Relaxed structures: I41/a CaZnF4(001) on Pm-3m Sr3BiN(100)

2 cells of CaZnF4(001) on 2 of Sr3BiN(100), with [100] along [001]; the film is strained by −0.6% and −0.6% in the plane and +0.6% along its normal. The learned potential PET-MAD placed the film on the substrate, for up to three pairs of terminations. DFT then relaxed up to 6 Å on each side of the interface, with the rest of the substrate held and the rest of the film rigid, and the same atoms of each slab alone.

The interface (10 Bi, 14 Ca, 56 F, 10 N, 30 Sr and 14 Zn atoms), relaxed in r2SCAN+rVV10:
134
Lattice="0 5.2091 0 -10.4183 0 0 0 0 60.48" pbc="T T F"
Sr -3.163 0.001 7.18
N -2.515 2.593 7.27
Sr -0.294 2.605 7.3
Bi -10.411 5.207 9.626
Sr -2.956 2.603 9.706
Sr -7.599 2.603 9.79
Bi -5.247 5.207 9.951
N -7.813 2.603 12.246
Sr -0.031 2.604 12.211
Sr -7.842 0 12.318
Sr -2.582 0 12.31
Sr -5.191 2.604 12.441
N -2.599 2.602 12.38
Bi -5.209 0 14.929
Bi 0 0 14.929
Sr -7.814 2.605 14.929
Sr -2.605 2.605 14.929
Sr -7.814 0 17.533
Sr -2.605 0 17.533
N -7.814 2.605 17.533
Sr -5.209 2.605 17.533
N -2.605 2.605 17.533
Sr 0 2.605 17.533
Bi -5.209 0 20.138
Bi 0 0 20.138
Sr -7.814 2.605 20.138
Sr -2.605 2.605 20.138
Sr -7.814 0 22.742
Sr -2.605 0 22.742
N -7.814 2.605 22.742
Sr -5.209 2.605 22.742
N -2.605 2.605 22.742
Sr 0 2.605 22.742
Bi -5.209 0 25.347
Bi 0 0 25.347
Sr -7.814 2.605 25.347
Sr -2.605 2.605 25.347
Sr -10.403 2.606 27.836
Sr -7.791 0.005 27.95
N -7.821 2.608 27.967
N -2.587 2.603 28.031
Sr -2.626 5.208 27.952
Sr -5.228 2.601 28.056
Bi -0.006 0.01 30.366
Sr -8.086 2.632 30.515
Sr -2.364 2.605 30.466
Bi -5.213 5.183 30.502
Sr -8.028 0.05 32.93
Sr -5.312 2.518 33.004
N -7.701 2.64 33.194
F -5.817 0.36 34.031
F -1.983 1.338 34.839
F -4.131 3.438 34.923
Zn -8.243 2.739 34.964
F -8.863 4.771 35.12
Ca -0.356 0.259 35.872
Ca -5.515 4.897 36.015
Zn -2.892 2.484 36.063
F -9.572 2.133 36.389
F -6.783 3.19 36.607
F -1.581 3.74 36.704
F -4.26 1.366 36.888
F -1.691 1.168 37.575
F -4.12 3.986 37.611
F -6.713 0.654 37.66
F -9.757 4.671 37.756
Ca -5.605 2.485 38.505
Ca -0.266 2.722 38.472
Zn -2.938 0.01 38.559
Zn -8.178 5.189 38.667
F -9.045 1.478 39.497
F -7.198 3.804 39.537
F -1.95 3.884 39.528
F -3.892 1.327 39.574
F -6.467 1.346 40.293
F -1.258 1.346 40.293
F -9.792 3.881 40.29
F -4.583 3.881 40.29
Zn -5.528 0.006 41.308
Zn -0.319 0.006 41.308
Ca -8.132 2.611 41.296
Ca -2.923 2.611 41.296
F -9.398 0.963 42.308
F -4.189 0.963 42.308
F -6.871 4.263 42.307
F -1.662 4.263 42.307
F -6.87 1.659 43.037
F -1.661 1.659 43.037
F -9.399 3.566 43.036
F -4.19 3.566 43.036
Ca -8.133 0.007 44.048
Ca -2.924 0.007 44.048
Zn -5.529 2.61 44.039
Zn -0.32 2.61 44.039
F -9.792 1.274 45.054
F -4.583 1.274 45.054
F -6.468 3.953 45.051
F -1.259 3.953 45.051
F -7.188 1.276 45.784
F -1.979 1.276 45.784
F -9.072 3.951 45.787
F -3.863 3.951 45.787
Ca -5.528 0.007 46.791
Ca -0.319 0.007 46.791
Zn -8.133 2.61 46.803
Zn -2.924 2.61 46.803
F -9.476 1.659 47.801
F -4.267 1.659 47.801
F -6.793 3.568 47.803
F -1.584 3.568 47.803
F -6.768 0.961 48.556
F -1.559 0.961 48.556
F -9.497 4.264 48.555
F -4.288 4.264 48.555
Zn -8.136 0.011 49.514
Zn -2.927 0.011 49.514
Ca -5.531 2.615 49.577
Ca -0.322 2.615 49.577
F -9.038 1.393 50.489
F -3.829 1.393 50.489
F -7.223 3.848 50.491
F -2.013 3.848 50.491
F -6.461 1.357 51.393
F -1.252 1.357 51.393
F -9.799 3.882 51.392
F -4.59 3.882 51.392
Ca -8.132 2.618 52.245
Ca -2.923 2.618 52.245
Zn -5.528 0.012 52.446
Zn -0.319 0.012 52.446
F -9.443 1.119 53.265
F -4.234 1.119 53.265
F -6.822 4.116 53.267
F -1.613 4.116 53.267

The strained slab of I41/a CaZnF4(001) alone (14 Ca, 56 F and 14 Zn atoms), relaxed in r2SCAN+rVV10:
84
Lattice="0 5.2091 0 -10.4183 0 0 0 0 32" pbc="T T F"
F -7.006 1.333 6.781
F -1.795 1.333 6.778
F -9.211 3.931 6.779
F -4.005 3.925 6.78
Zn -8.115 2.627 7.598
Zn -2.905 2.625 7.6
Ca -5.51 0.019 7.799
Ca -0.301 0.02 7.8
F -9.453 1.687 8.653
F -4.243 1.684 8.655
F -6.77 3.56 8.652
F -1.561 3.56 8.652
F -6.732 0.924 9.557
F -1.524 0.926 9.556
F -9.491 4.319 9.553
F -4.279 4.314 9.551
Zn -8.115 0.02 10.526
Zn -2.906 0.02 10.524
Ca -5.51 2.624 10.469
Ca -0.301 2.624 10.47
F -9.055 1.392 11.485
F -3.846 1.392 11.485
F -7.168 3.861 11.487
F -1.96 3.861 11.485
F -6.449 1.359 12.247
F -1.24 1.359 12.247
F -9.774 3.894 12.245
F -4.565 3.894 12.245
Zn -5.511 0.019 13.263
Zn -0.301 0.019 13.263
Ca -8.114 2.624 13.251
Ca -2.905 2.624 13.251
F -9.38 0.976 14.263
F -4.171 0.976 14.263
F -6.853 4.276 14.262
F -1.644 4.276 14.262
F -6.852 1.672 14.991
F -1.643 1.672 14.991
F -9.381 3.579 14.991
F -4.172 3.579 14.991
Ca -8.116 0.02 16.003
Ca -2.906 0.02 16.003
Zn -5.511 2.623 15.993
Zn -0.302 2.623 15.993
F -9.774 1.288 17.009
F -4.565 1.288 17.009
F -6.45 3.966 17.006
F -1.241 3.966 17.006
F -7.17 1.289 17.739
F -1.961 1.289 17.739
F -9.054 3.964 17.741
F -3.845 3.964 17.741
Ca -5.51 0.02 18.745
Ca -0.301 0.02 18.745
Zn -8.115 2.623 18.757
Zn -2.906 2.623 18.757
F -9.458 1.672 19.756
F -4.249 1.672 19.756
F -6.776 3.581 19.757
F -1.567 3.581 19.757
F -6.75 0.974 20.51
F -1.541 0.974 20.51
F -9.479 4.277 20.509
F -4.27 4.277 20.509
Zn -8.118 0.024 21.468
Zn -2.909 0.024 21.468
Ca -5.513 2.628 21.532
Ca -0.304 2.628 21.532
F -9.02 1.406 22.443
F -3.811 1.406 22.443
F -7.205 3.861 22.446
F -1.995 3.861 22.446
F -6.444 1.37 23.348
F -1.234 1.37 23.348
F -9.781 3.895 23.346
F -4.572 3.895 23.346
Ca -8.114 2.631 24.199
Ca -2.905 2.631 24.199
Zn -5.51 0.025 24.401
Zn -0.301 0.025 24.401
F -9.425 1.132 25.22
F -4.216 1.132 25.22
F -6.805 4.129 25.222
F -1.595 4.129 25.222
